Relaxed point defects in ZrN (Fm-3m)

Each is one defect in a periodic cell, named by the atoms that it adds and removes. Nearby atoms may have rearranged, and its site needn't be the most stable one. Unless it was free, the lattice is the bulk crystal's, which may come from another functional.

One interstitial H atom (HN16Zr16), relaxed in r2SCAN with the lattice free:
33
Lattice="-4.598 4.598 4.598 -4.598 -4.598 4.598 4.598 -4.598 4.598" pbc="T T T"
Zr -2.273 0.014 2.291
Zr 0.023 -4.584 4.587
N -4.573 -2.309 4.576
Zr -2.273 -2.295 4.573
N 0.025 -2.283 4.601
Zr -4.562 0.001 4.587
N -2.262 0.003 4.601
N 2.248 -4.506 4.665
N -4.484 2.226 4.665
N -2.351 -2.372 6.798
N -4.573 -4.595 6.862
Zr -2.273 -4.597 6.876
N 0.025 -4.57 6.887
N -6.885 -2.283 6.887
Zr -4.575 -2.295 6.876
Zr 0.013 -2.271 6.899
Zr -6.857 0.014 6.876
N -4.548 0.003 6.887
Zr -2.249 -0.009 6.899
N -6.86 2.315 6.862
Zr -4.562 2.303 6.889
H -1.118 -1.14 8.03
Zr -2.273 -6.879 9.185
Zr -4.562 -4.584 9.171
N -2.262 -4.57 9.174
Zr -6.857 -2.295 9.185
N -4.548 -2.283 9.174
Zr -2.249 -2.271 9.161
N -6.885 0.003 9.174
N -4.484 -4.506 11.396
N -6.86 -2.309 11.485
Zr -4.562 -2.281 11.474
Zr -4.585 -4.607 13.759
